Relaxed point defects in ZnGeO3 (Pnma)

Each is one defect in a periodic cell, named by the atoms that it adds and removes. Nearby atoms may have rearranged, and its site needn't be the most stable one. Unless it was free, the lattice is the bulk crystal's, which may come from another functional.

P in place of one O atom (Ge16O47PZn16, charge +2, atomic moments summing to 0.8 μB), loosely relaxed in r2SCAN:
80
Lattice="0 0 9.9839 -10.1456 0 0 -5.0728 -7.3144 4.992" pbc="T T T"
Ge -10.15 -0.009 0.016
O -2.258 -1.808 1.904
O -7.297 -1.86 1.955
Ge -7.616 -3.674 2.542
Zn -5.276 -1.786 2.516
Ge -7.581 -0.043 2.509
Ge -2.54 -0.001 2.495
Zn -10.377 -1.877 2.58
O -4.106 -3.17 3.338
O -9.218 -0.408 3.385
O -4.124 -0.394 3.377
O -9.116 -3.184 3.465
O -11.616 -3.159 3.977
O -6.631 -0.485 4.068
O -1.569 -0.451 4.06
O -6.606 -3.268 4.165
O -10.373 -5.489 4.377
O -5.348 -5.47 4.479
Ge -4.948 -3.656 4.905
Zn -2.679 -1.849 4.948
Ge -10.119 -7.306 5.008
Zn -12.413 -5.593 4.986
Zn -7.399 -5.509 5.016
Ge -10.087 -3.67 4.979
Zn -7.761 -1.864 5.015
Ge -10.148 -0.028 5.032
O -4.736 -1.823 5.507
O -9.801 -1.837 5.561
O -3.319 -4.068 5.674
O -13.635 -6.927 5.911
O -8.581 -6.856 5.923
O -8.447 -4.079 5.944
O -11.126 -6.864 6.542
O -6.1 -6.807 6.518
O -11.018 -4.155 6.514
O -5.661 -4.019 6.921
O -2.147 -1.816 6.872
O -7.316 -1.857 6.97
Ge -12.563 -3.671 7.33
Zn -5.372 -1.294 7.349
Zn -9.923 -5.525 7.474
Zn -10.329 -1.754 7.496
Zn -4.826 -5.864 7.608
Ge -7.721 -3.618 7.614
O -12.972 -5.499 7.994
P -4.601 -3.279 7.956
O -7.902 -5.468 8.056
O -9.343 -3.229 8.392
O -9.128 -0.474 8.459
O -3.983 -0.53 8.481
O -6.597 -0.42 9.027
O -11.864 -3.266 9.063
O -1.52 -0.465 9.053
O -6.923 -3.287 9.264
O -10.474 -5.49 9.404
O -5.431 -5.535 9.489
Ge -10.123 -7.272 9.922
Zn -7.482 -5.455 10.006
Zn -12.538 -5.396 9.951
Ge -10.206 -3.638 9.994
Zn -2.725 -1.787 9.974
Zn -7.85 -1.703 10.003
Ge -5.225 -3.663 10.116
O -9.892 -1.84 10.595
O -4.802 -1.827 10.556
O -13.588 -6.888 10.864
O -8.553 -6.891 10.912
O -3.584 -4.108 10.91
O -8.698 -4.18 11.011
O -11.195 -4.142 11.507
O -11.059 -6.905 11.586
O -5.949 -6.908 11.625
O -6.089 -4.15 11.641
Zn -9.902 -5.408 12.394
Ge -12.728 -7.255 12.47
Ge -7.55 -7.308 12.475
Zn -4.871 -5.466 12.496
Ge -2.545 -3.638 12.452
O -12.996 -5.473 13.044
O -7.873 -5.517 13.077

Mg in place of one Ge atom (Ge15MgO48Zn16, charge -2), relaxed in r2SCAN:
80
Lattice="0 0 9.9839 -10.1456 0 0 -5.0728 -7.3144 4.992" pbc="T T T"
O -7.314 -1.842 1.913
O -2.228 -1.845 1.934
Zn -10.319 -1.779 2.454
Zn -5.281 -1.818 2.507
O -9.204 -3.213 3.398
O -4.083 -3.154 3.434
O -9.162 -0.47 3.443
O -4.088 -0.459 3.436
O -11.713 -3.228 4.073
O -6.654 -3.135 4.052
O -1.583 -0.45 4.108
O -6.64 -0.436 4.069
O -10.46 -5.49 4.429
O -5.391 -5.375 4.426
Zn -2.76 -1.863 4.936
Zn -7.334 -5.594 5.026
Zn -12.53 -5.509 5.004
Ge -10.14 -3.665 4.991
Ge -5.101 -3.647 4.981
Zn -7.841 -1.809 4.953
Ge -5.074 -0.002 4.991
Ge -0.001 -0.003 4.991
O -9.856 -1.841 5.589
O -4.798 -1.821 5.567
O -8.572 -6.895 5.905
O -8.55 -4.136 5.888
O -3.514 -4.094 5.92
O -13.574 -6.857 5.995
O -11.121 -4.137 6.55
O -11.027 -6.918 6.622
O -6.095 -6.858 6.636
O -6.017 -4.071 6.608
O -2.264 -1.854 6.875
O -7.292 -1.843 6.89
Zn -4.846 -5.542 7.4
Ge -12.653 -7.298 7.488
Ge -7.602 -7.303 7.509
Zn -9.929 -5.462 7.46
Ge -7.61 -3.659 7.488
Ge -2.538 -3.66 7.487
Zn -5.291 -1.858 7.512
Ge -7.619 -0.017 7.463
Ge -2.568 -0.023 7.487
Zn -10.377 -1.78 7.577
O -12.958 -5.467 8.098
O -7.929 -5.476 8.085
O -9.128 -0.459 8.337
O -9.201 -3.246 8.368
O -4.098 -3.182 8.425
O -4.194 -0.401 8.353
O -1.646 -0.466 8.978
O -11.706 -3.227 9.053
O -6.67 -3.18 9.087
O -6.65 -0.423 9.069
O -10.423 -5.498 9.406
O -5.365 -5.477 9.387
Zn -7.888 -1.72 9.949
Zn -12.46 -5.454 10.036
Zn -7.38 -5.512 10.022
Ge -10.119 -3.673 9.993
Ge -5.08 -3.653 9.984
Zn -2.691 -1.814 9.969
Ge -5.074 -0.003 9.983
Mg -0.002 -0.003 9.984
O -9.83 -1.945 10.549
O -4.763 -1.829 10.546
O -13.638 -6.866 10.866
O -8.582 -6.884 10.906
O -8.566 -4.185 10.923
O -3.505 -4.088 10.899
O -11.133 -6.859 11.538
O -6.06 -6.851 11.53
O -11.136 -4.164 11.542
O -6.014 -4.107 11.578
Zn -9.94 -5.502 12.468
Zn -4.901 -5.548 12.522
Ge -7.609 -3.661 12.479
Ge -2.538 -3.66 12.479
O -12.994 -5.474 13.039
O -7.907 -5.479 13.062

Mg in place of one Ge atom (Ge15MgO48Zn16), loosely relaxed in r2SCAN:
80
Lattice="0 0 9.9839 -10.1456 0 0 -5.0728 -7.3144 4.992" pbc="T T T"
O -7.375 -1.831 1.867
O -2.246 -1.861 1.97
Ge -7.696 -3.584 2.476
Ge -2.593 -3.638 2.506
Zn -5.266 -1.715 2.518
Zn -10.374 -1.629 2.486
O -9.352 -3.23 3.325
O -4.21 -3.2 3.391
O -9.051 -0.516 3.502
O -3.973 -0.496 3.474
O -6.537 -0.5 3.999
O -11.825 -3.288 4.125
O -6.795 -3.165 4.077
O -1.494 -0.503 4.124
O -10.393 -5.507 4.427
O -5.48 -5.355 4.354
Zn -2.767 -1.821 4.932
Zn -7.841 -1.712 4.945
Ge -10.031 -7.273 5.025
Mg -15.012 -7.023 5.044
Zn -12.457 -5.365 5.026
Zn -7.41 -5.403 4.995
Ge -10.193 -3.613 4.989
Ge -5.171 -3.615 4.972
O -9.86 -1.836 5.593
O -4.772 -1.809 5.576
O -13.316 -6.93 5.873
O -8.375 -6.932 5.853
O -8.68 -4.145 5.923
O -3.637 -4.123 5.939
O -11.251 -4.171 6.492
O -6.159 -4.138 6.517
O -10.879 -6.948 6.661
O -5.901 -6.929 6.764
O -7.293 -1.845 6.86
O -2.231 -1.819 6.928
Zn -9.931 -5.368 7.429
Ge -12.606 -7.272 7.488
Ge -7.531 -7.263 7.526
Zn -4.925 -5.389 7.51
Ge -7.666 -3.602 7.459
Ge -2.618 -3.648 7.462
Zn -5.253 -1.724 7.534
Zn -10.27 -1.662 7.558
O -13.031 -5.508 8.047
O -7.924 -5.467 8.047
O -9.341 -3.293 8.318
O -4.268 -3.265 8.36
O -3.763 -0.554 8.538
O -8.895 -0.536 8.473
O -6.338 -0.523 8.918
O -11.937 -3.419 9.114
O -6.797 -3.233 9.111
O -10.457 -5.538 9.361
O -5.406 -5.51 9.473
O -0.955 -1.158 9.499
Ge -10.116 -7.3 9.942
Ge -10.257 -3.753 9.911
Zn -7.773 -1.574 9.897
Ge -15.183 -7.307 10.003
Zn -12.568 -5.365 9.988
Zn -7.451 -5.266 9.96
Ge -5.161 -3.617 9.997
Zn -2.772 -1.833 10
O -10.147 -1.898 10.388
O -4.779 -1.844 10.564
O -8.498 -6.807 10.778
O -13.559 -6.884 10.869
O -8.744 -4.06 10.921
O -3.681 -4.154 10.997
O -11.277 -4.203 11.469
O -6.208 -4.157 11.5
O -10.966 -6.909 11.584
O -5.923 -6.973 11.769
Ge -7.669 -7.246 12.291
Ge -12.597 -7.287 12.452
Zn -4.885 -5.356 12.46
Zn -10.005 -5.344 12.467
O -7.949 -5.494 13.013
O -12.958 -5.489 13.065

Mg in place of one Ge atom (Ge15MgO48Zn16, charge +2), loosely relaxed in r2SCAN:
80
Lattice="0 0 9.9839 -10.1456 0 0 -5.0728 -7.3144 4.992" pbc="T T T"
O -2.244 -1.867 1.947
O -7.378 -1.83 1.858
Ge -7.71 -3.583 2.473
Ge -2.606 -3.637 2.503
Zn -5.259 -1.705 2.513
Zn -10.375 -1.603 2.518
O -9.379 -3.221 3.318
O -4.232 -3.214 3.376
O -9.014 -0.522 3.531
O -3.946 -0.515 3.481
O -6.502 -0.528 3.985
O -11.849 -3.291 4.127
O -6.822 -3.172 4.078
O -1.454 -0.531 4.086
O -5.496 -5.35 4.34
O -10.398 -5.508 4.425
Zn -2.754 -1.791 4.937
Zn -7.84 -1.696 4.942
Ge -10.023 -7.263 5.025
Mg -4.847 -6.984 5.049
Zn -12.457 -5.354 5.024
Zn -7.431 -5.364 4.982
Ge -10.206 -3.611 4.986
Ge -5.179 -3.607 4.964
O -9.854 -1.832 5.605
O -4.755 -1.822 5.576
O -8.347 -6.934 5.838
O -13.298 -6.933 5.877
O -8.713 -4.153 5.943
O -3.665 -4.156 5.954
O -11.275 -4.181 6.48
O -6.189 -4.154 6.492
O -10.859 -6.952 6.666
O -5.874 -6.948 6.776
O -7.292 -1.844 6.853
O -2.208 -1.82 6.934
Zn -9.934 -5.352 7.419
Ge -12.582 -7.262 7.498
Ge -7.537 -7.249 7.517
Zn -4.933 -5.359 7.508
Ge -7.679 -3.597 7.461
Ge -2.629 -3.649 7.466
Zn -5.249 -1.713 7.523
Zn -10.292 -1.665 7.55
O -7.922 -5.467 8.049
O -13.024 -5.51 8.055
O -9.365 -3.292 8.318
O -4.284 -3.27 8.352
O -8.876 -0.581 8.5
O -3.746 -0.567 8.546
O -6.34 -0.526 8.914
O -11.948 -3.399 9.119
O -6.814 -3.226 9.11
O -10.464 -5.552 9.352
O -5.407 -5.514 9.466
O -0.894 -1.175 9.528
Ge -10.098 -7.301 9.943
Ge -10.271 -3.779 9.906
Zn -7.759 -1.56 9.918
Ge -15.179 -7.288 10.018
Zn -12.581 -5.359 9.989
Zn -7.461 -5.254 9.962
Ge -5.17 -3.614 9.988
Zn -2.776 -1.797 9.995
O -10.127 -1.904 10.393
O -4.771 -1.843 10.563
O -8.461 -6.834 10.756
O -13.545 -6.889 10.878
O -8.77 -4.072 10.931
O -3.708 -4.171 11.009
O -11.308 -4.229 11.455
O -6.233 -4.165 11.481
O -10.932 -6.929 11.597
O -5.902 -6.977 11.792
Ge -7.664 -7.227 12.294
Ge -12.584 -7.286 12.448
Zn -10.014 -5.332 12.468
Zn -4.893 -5.315 12.456
O -7.964 -5.489 13.009
O -12.968 -5.505 13.074

Mg in place of one Ge atom (Ge15MgO48Zn16, charge +4), loosely relaxed in r2SCAN:
80
Lattice="0 0 9.9839 -10.1456 0 0 -5.0728 -7.3144 4.992" pbc="T T T"
O -2.196 -1.85 1.918
O -7.267 -1.826 1.968
Ge -7.588 -3.656 2.518
Zn -5.247 -1.856 2.491
Zn -10.326 -1.758 2.53
O -9.246 -3.278 3.353
O -4.08 -3.184 3.44
O -4.083 -0.485 3.403
O -9.102 -0.451 3.45
O -1.493 -0.562 4.008
O -11.758 -3.339 4.105
O -6.692 -3.149 4.091
O -6.651 -0.35 4.133
O -10.452 -5.532 4.427
O -5.393 -5.372 4.437
Ge -10.11 -3.699 4.947
Zn -2.761 -1.856 4.906
Zn -7.315 -5.571 5.045
Zn -12.503 -5.425 5.002
Ge -5.104 -3.613 4.984
Zn -7.796 -1.771 4.981
Ge -10.123 -0.011 4.973
Mg -15.138 -7.27 5.227
O -9.812 -1.859 5.518
O -4.8 -1.812 5.55
O -8.452 -7.02 5.805
O -8.584 -4.198 5.943
O -13.462 -6.828 5.997
O -3.537 -4.111 5.957
O -10.965 -6.89 6.616
O -11.077 -4.038 6.602
O -6.014 -3.995 6.614
O -6.106 -6.724 6.67
O -7.358 -1.777 6.938
O -2.272 -1.83 6.856
Zn -10.409 -2.177 7.367
Ge -2.618 -0.003 7.355
Ge -12.589 -7.284 7.516
Ge -7.605 -7.305 7.51
Zn -9.921 -5.441 7.465
Zn -4.825 -5.437 7.457
Ge -7.595 -3.665 7.51
Ge -2.571 -3.642 7.504
Zn -5.26 -1.899 7.488
O -7.948 -5.477 8.095
O -12.932 -5.436 8.108
O -10.266 -0.505 8.348
O -4.106 -3.212 8.443
O -4.062 -0.529 8.421
O -9.114 -3.131 8.457
O -1.455 -0.343 8.883
O -11.674 -3.074 9.033
O -6.648 -3.224 9.1
O -6.718 -0.455 9.052
O -5.341 -5.494 9.382
O -10.427 -5.431 9.384
Ge -10.113 -7.283 9.938
Zn -12.458 -5.459 10.033
Zn -7.353 -5.477 10.015
Ge -5.077 -3.667 10.008
Ge -10.126 -3.641 10.026
Zn -7.789 -1.845 10.03
Zn -2.769 -1.801 9.977
Ge -5.071 -0.02 9.969
O -4.802 -1.836 10.544
O -9.769 -1.915 10.624
O -8.537 -6.907 10.787
O -3.496 -4.098 10.901
O -13.676 -6.862 11.006
O -8.576 -4.198 10.959
O -6.145 -6.759 11.394
O -11.192 -4.193 11.509
O -10.957 -6.83 11.567
O -6 -4.092 11.602
Ge -12.475 -7.256 12.392
Zn -4.925 -5.554 12.492
Zn -9.887 -5.353 12.467
Ge -2.551 -3.661 12.47
O -13.048 -5.585 13.074
O -7.903 -5.517 13.072

Mg in place of one Ge atom (Ge15MgO48Zn16, charge -1, atomic moments summing to 0.9 μB), loosely relaxed in r2SCAN:
80
Lattice="0 0 9.9839 -10.1456 0 0 -5.0728 -7.3144 4.992" pbc="T T T"
O -2.229 -1.854 1.93
O -7.312 -1.845 1.9
Ge -7.663 -3.631 2.493
Ge -2.582 -3.636 2.492
Zn -10.32 -1.661 2.459
Zn -5.263 -1.732 2.516
O -9.309 -3.231 3.362
O -4.183 -3.197 3.388
O -9.048 -0.503 3.494
O -3.977 -0.5 3.484
O -6.526 -0.48 4.017
O -11.822 -3.281 4.119
O -6.764 -3.176 4.09
O -1.469 -0.513 4.066
O -10.438 -5.507 4.418
O -5.405 -5.375 4.405
Zn -2.756 -1.782 4.932
Zn -7.83 -1.72 4.948
Mg -15.172 -7.251 5.002
Ge -10.084 -7.288 5.002
Zn -12.519 -5.401 5.018
Zn -7.36 -5.449 5.025
Ge -10.188 -3.636 4.995
Ge -5.143 -3.63 4.976
O -9.856 -1.845 5.608
O -4.792 -1.833 5.567
O -13.433 -6.911 5.922
O -8.43 -6.941 5.852
O -8.669 -4.172 5.941
O -3.629 -4.144 5.976
O -11.231 -4.176 6.504
O -6.149 -4.136 6.537
O -10.915 -6.937 6.653
O -5.962 -6.917 6.711
O -2.272 -1.865 6.869
O -7.286 -1.849 6.878
Zn -4.869 -5.425 7.424
Ge -12.604 -7.263 7.491
Ge -7.551 -7.273 7.517
Zn -9.943 -5.367 7.467
Ge -7.658 -3.624 7.49
Ge -2.589 -3.637 7.487
Zn -5.276 -1.761 7.513
Zn -10.381 -1.692 7.574
O -12.965 -5.48 8.089
O -7.923 -5.484 8.081
O -9.313 -3.279 8.334
O -4.219 -3.239 8.376
O -8.982 -0.56 8.429
O -4.036 -0.476 8.436
O -1.492 -0.527 8.897
O -6.512 -0.505 8.998
O -11.825 -3.261 9.105
O -6.781 -3.219 9.127
O -10.431 -5.507 9.408
O -5.369 -5.491 9.397
Ge -15.178 -7.289 9.987
Ge -10.095 -7.292 9.981
Zn -12.49 -5.37 10.023
Zn -7.395 -5.403 10.016
Ge -10.175 -3.657 9.991
Ge -5.13 -3.623 9.983
Zn -2.685 -1.708 9.967
Zn -7.893 -1.609 9.959
O -9.839 -1.938 10.554
O -4.76 -1.838 10.556
O -13.537 -6.905 10.848
O -8.469 -6.912 10.862
O -8.687 -4.22 10.978
O -3.632 -4.154 10.966
O -11.244 -4.195 11.495
O -6.143 -4.148 11.516
O -11.002 -6.904 11.592
O -5.93 -6.893 11.591
Ge -12.626 -7.299 12.447
Ge -7.584 -7.295 12.464
Zn -9.95 -5.398 12.459
Zn -4.9 -5.402 12.493
O -12.983 -5.503 13.052
O -7.904 -5.491 13.066

Mg in place of one Ge atom (Ge15MgO48Zn16, charge +1, atomic moments summing to 0.9 μB), loosely relaxed in r2SCAN:
80
Lattice="0 0 9.9839 -10.1456 0 0 -5.0728 -7.3144 4.992" pbc="T T T"
O -2.198 -1.844 1.924
O -7.262 -1.834 1.977
Ge -7.588 -3.654 2.513
Zn -10.306 -1.754 2.503
Zn -5.245 -1.844 2.49
O -9.237 -3.266 3.359
O -4.08 -3.184 3.441
O -4.072 -0.486 3.411
O -9.103 -0.455 3.451
O -1.528 -0.534 4.049
O -11.769 -3.349 4.107
O -6.7 -3.166 4.104
O -6.643 -0.361 4.119
O -10.442 -5.537 4.419
O -5.385 -5.373 4.458
Ge -10.126 -3.697 4.943
Zn -2.762 -1.868 4.907
Zn -7.336 -5.514 5.039
Zn -12.506 -5.43 5.003
Ge -5.106 -3.618 4.992
Zn -7.818 -1.77 4.955
Ge -10.137 -0.003 4.964
Mg -15.141 -7.244 5.235
O -9.837 -1.854 5.508
O -4.809 -1.809 5.562
O -8.435 -6.999 5.812
O -13.422 -6.898 5.933
O -8.592 -4.166 5.931
O -3.548 -4.116 5.963
O -10.947 -6.903 6.627
O -11.092 -4.051 6.588
O -6.04 -3.995 6.617
O -6.059 -6.77 6.717
O -7.398 -1.777 6.933
O -2.276 -1.827 6.859
Zn -10.399 -2.169 7.359
Ge -2.595 -0.001 7.356
Ge -12.6 -7.278 7.495
Ge -7.588 -7.303 7.51
Zn -9.934 -5.44 7.482
Zn -4.842 -5.413 7.461
Ge -7.609 -3.666 7.519
Ge -2.573 -3.65 7.503
Zn -5.269 -1.878 7.509
O -12.93 -5.452 8.085
O -7.947 -5.48 8.084
O -9.14 -3.168 8.439
O -4.118 -3.218 8.433
O -10.227 -0.504 8.362
O -4.027 -0.52 8.433
O -1.436 -0.348 8.888
O -11.694 -3.108 9.039
O -6.652 -0.492 9.009
O -6.662 -3.224 9.11
O -5.33 -5.485 9.397
O -10.43 -5.442 9.403
Ge -10.114 -7.294 9.936
Zn -12.473 -5.462 10.017
Zn -7.36 -5.47 10.014
Ge -5.076 -3.668 10.007
Ge -10.13 -3.639 10.025
Zn -7.794 -1.801 10.047
Zn -2.764 -1.814 9.974
Ge -5.043 -0.009 9.987
O -4.798 -1.836 10.541
O -9.782 -1.908 10.589
O -8.564 -6.876 10.819
O -8.564 -4.172 10.948
O -3.49 -4.091 10.901
O -13.669 -6.874 10.982
O -6.135 -6.759 11.412
O -11.173 -4.172 11.532
O -10.972 -6.84 11.56
O -5.991 -4.085 11.613
Ge -12.487 -7.261 12.382
Zn -4.942 -5.552 12.518
Zn -9.885 -5.383 12.452
Ge -2.545 -3.641 12.462
O -13.051 -5.606 13.07
O -7.892 -5.511 13.063

Mg in place of one Ge atom (Ge15MgO48Zn16, charge +3, atomic moments summing to 2.7 μB), loosely relaxed in r2SCAN:
80
Lattice="0 0 9.9839 -10.1456 0 0 -5.0728 -7.3144 4.992" pbc="T T T"
O -2.221 -1.861 1.947
O -7.372 -1.823 1.854
Ge -7.716 -3.578 2.48
Ge -2.603 -3.63 2.505
Zn -5.25 -1.691 2.508
Zn -10.376 -1.597 2.532
O -9.391 -3.216 3.314
O -4.245 -3.219 3.361
O -9.015 -0.516 3.51
O -3.943 -0.514 3.482
O -6.496 -0.536 3.985
O -11.871 -3.298 4.142
O -6.838 -3.173 4.085
O -1.443 -0.525 4.081
O -5.499 -5.34 4.332
O -10.404 -5.499 4.422
Zn -2.745 -1.766 4.947
Ge -10.013 -7.252 5.019
Mg -4.843 -6.973 5.043
Zn -12.44 -5.309 5.025
Zn -7.427 -5.346 4.992
Ge -10.203 -3.599 4.986
Ge -5.186 -3.585 4.958
Zn -7.836 -1.685 4.953
O -9.849 -1.826 5.598
O -4.749 -1.825 5.576
O -8.33 -6.934 5.841
O -13.266 -6.935 5.852
O -8.723 -4.157 5.953
O -3.684 -4.18 5.964
O -11.282 -4.177 6.478
O -6.202 -4.162 6.478
O -10.848 -6.95 6.664
O -5.857 -6.936 6.774
O -7.292 -1.841 6.861
O -2.2 -1.817 6.945
Zn -9.928 -5.347 7.419
Ge -12.562 -7.268 7.503
Ge -7.534 -7.239 7.528
Zn -4.93 -5.339 7.512
Ge -7.684 -3.588 7.466
Ge -2.623 -3.631 7.466
Zn -10.283 -1.662 7.541
Zn -5.239 -1.703 7.525
O -13.018 -5.516 8.041
O -7.914 -5.458 8.058
O -9.375 -3.292 8.319
O -4.293 -3.282 8.336
O -8.87 -0.585 8.509
O -3.736 -0.566 8.553
O -6.335 -0.523 8.917
O -11.963 -3.404 9.132
O -6.825 -3.217 9.119
O -10.469 -5.553 9.35
O -5.406 -5.508 9.463
O -0.881 -1.185 9.531
Ge -10.093 -7.299 9.947
Ge -10.268 -3.783 9.906
Zn -7.74 -1.559 9.916
Ge -15.176 -7.281 10.02
Zn -12.569 -5.353 9.987
Zn -7.456 -5.251 9.972
Ge -5.171 -3.606 9.983
Zn -2.768 -1.777 9.996
O -10.124 -1.904 10.402
O -4.759 -1.845 10.557
O -8.452 -6.836 10.758
O -13.529 -6.892 10.862
O -8.78 -4.085 10.944
O -3.715 -4.182 11.013
O -11.32 -4.236 11.45
O -6.247 -4.167 11.472
O -10.924 -6.928 11.599
O -5.886 -6.972 11.805
Ge -7.657 -7.219 12.3
Ge -12.575 -7.281 12.444
Zn -4.887 -5.29 12.45
Zn -10.006 -5.327 12.464
O -7.962 -5.486 13.025
O -12.989 -5.509 13.078

Sc in place of one Ge atom (Ge15O48ScZn16, charge -1), loosely relaxed in r2SCAN:
80
Lattice="0 0 9.9839 -10.1456 0 0 -5.0728 -7.3144 4.992" pbc="T T T"
O -7.305 -1.839 1.92
O -2.227 -1.842 1.936
Ge -7.641 -3.633 2.497
Ge -2.57 -3.641 2.493
Zn -10.332 -1.735 2.51
Zn -5.263 -1.747 2.499
O -9.282 -3.252 3.37
O -4.161 -3.18 3.396
O -9.079 -0.488 3.468
O -4.014 -0.492 3.476
O -6.558 -0.462 4.048
O -11.799 -3.272 4.11
O -6.75 -3.172 4.098
O -1.5 -0.501 4.075
O -10.439 -5.498 4.426
O -5.412 -5.342 4.379
Zn -2.76 -1.799 4.937
Sc -15.178 -7.271 4.995
Ge -10.103 -7.294 4.988
Zn -12.488 -5.389 5.012
Zn -7.401 -5.443 5.01
Ge -10.175 -3.641 4.99
Ge -5.134 -3.603 4.98
Zn -7.833 -1.734 4.957
O -9.852 -1.847 5.575
O -4.792 -1.819 5.573
O -13.418 -6.88 5.943
O -8.468 -6.923 5.869
O -8.654 -4.158 5.941
O -3.608 -4.132 5.959
O -11.205 -4.164 6.516
O -6.124 -4.126 6.54
O -10.932 -6.942 6.652
O -6.002 -6.864 6.734
O -7.276 -1.852 6.885
O -2.271 -1.86 6.872
Ge -12.598 -7.275 7.51
Ge -7.58 -7.279 7.527
Zn -9.932 -5.396 7.457
Zn -4.864 -5.398 7.466
Ge -7.644 -3.632 7.486
Ge -2.572 -3.64 7.487
Zn -10.372 -1.755 7.531
Zn -5.28 -1.779 7.52
O -12.961 -5.474 8.095
O -7.926 -5.479 8.082
O -9.031 -0.535 8.345
O -9.272 -3.265 8.353
O -4.193 -3.24 8.38
O -4.095 -0.441 8.395
O -1.591 -0.506 8.929
O -6.554 -0.48 9.023
O -11.785 -3.239 9.086
O -6.739 -3.232 9.113
O -10.427 -5.499 9.401
O -5.372 -5.489 9.415
Ge -15.189 -7.299 9.985
Ge -10.109 -7.292 9.985
Zn -12.468 -5.41 10.038
Zn -7.395 -5.417 10.013
Ge -10.163 -3.671 9.992
Ge -5.11 -3.633 9.989
Zn -2.711 -1.758 9.975
Zn -7.831 -1.717 9.96
O -4.754 -1.836 10.54
O -9.835 -1.958 10.582
O -13.564 -6.896 10.85
O -8.501 -6.894 10.861
O -3.588 -4.133 10.943
O -8.646 -4.196 10.958
O -11.214 -4.184 11.509
O -6.1 -4.123 11.537
O -11.04 -6.876 11.573
O -5.969 -6.897 11.58
Ge -12.63 -7.311 12.454
Ge -7.615 -7.31 12.454
Zn -9.937 -5.419 12.467
Zn -4.88 -5.438 12.454
O -12.991 -5.493 13.05
O -7.9 -5.484 13.052

Sc in place of one Ge atom (Ge15O48ScZn16, charge +1), loosely relaxed in r2SCAN:
80
Lattice="0 0 9.9839 -10.1456 0 0 -5.0728 -7.3144 4.992" pbc="T T T"
O -7.377 -1.822 1.866
O -2.249 -1.854 1.968
Ge -7.699 -3.576 2.475
Ge -2.598 -3.637 2.507
Zn -10.393 -1.661 2.536
Zn -5.258 -1.715 2.516
O -9.356 -3.236 3.327
O -4.214 -3.203 3.388
O -9.052 -0.507 3.487
O -3.972 -0.506 3.487
O -6.533 -0.502 4.022
O -11.833 -3.291 4.127
O -6.804 -3.153 4.076
O -1.479 -0.509 4.101
O -5.518 -5.303 4.296
O -10.384 -5.506 4.433
Zn -2.757 -1.802 4.932
Ge -10.028 -7.271 5.03
Sc -14.986 -6.986 5.029
Zn -7.467 -5.358 4.983
Zn -12.411 -5.321 5.019
Ge -10.193 -3.608 4.987
Ge -5.179 -3.569 4.974
Zn -7.843 -1.712 4.952
O -9.858 -1.832 5.577
O -4.761 -1.806 5.588
O -8.364 -6.93 5.848
O -13.238 -6.919 5.873
O -3.663 -4.157 5.939
O -8.696 -4.131 5.936
O -11.255 -4.169 6.49
O -6.174 -4.148 6.492
O -10.859 -6.955 6.678
O -5.908 -6.897 6.767
O -7.282 -1.846 6.861
O -2.231 -1.828 6.928
Zn -9.934 -5.363 7.435
Ge -12.58 -7.277 7.518
Ge -7.551 -7.264 7.529
Zn -4.935 -5.341 7.549
Ge -2.622 -3.656 7.46
Ge -7.668 -3.603 7.454
Zn -10.285 -1.708 7.524
Zn -5.243 -1.716 7.542
O -13.028 -5.515 8.047
O -7.923 -5.47 8.046
O -9.343 -3.295 8.327
O -4.272 -3.277 8.355
O -8.882 -0.594 8.456
O -3.762 -0.557 8.541
O -6.342 -0.519 8.923
O -11.941 -3.43 9.116
O -6.788 -3.252 9.097
O -10.457 -5.543 9.366
O -5.408 -5.514 9.488
O -0.991 -1.2 9.502
Ge -10.261 -3.763 9.914
Zn -7.713 -1.633 9.891
Ge -15.178 -7.306 9.999
Ge -10.108 -7.297 9.951
Zn -12.564 -5.374 9.989
Zn -7.461 -5.263 9.962
Ge -5.162 -3.62 9.997
Zn -2.807 -1.866 10.001
O -10.168 -1.894 10.401
O -4.79 -1.846 10.56
O -8.484 -6.811 10.772
O -13.562 -6.883 10.878
O -8.742 -4.04 10.916
O -3.679 -4.153 10.996
O -11.279 -4.202 11.479
O -6.216 -4.145 11.492
O -10.954 -6.907 11.592
O -5.915 -6.986 11.789
Ge -7.67 -7.245 12.292
Ge -12.58 -7.295 12.445
Zn -4.876 -5.333 12.396
Zn -10.004 -5.342 12.472
O -7.955 -5.489 13.005
O -12.978 -5.508 13.077
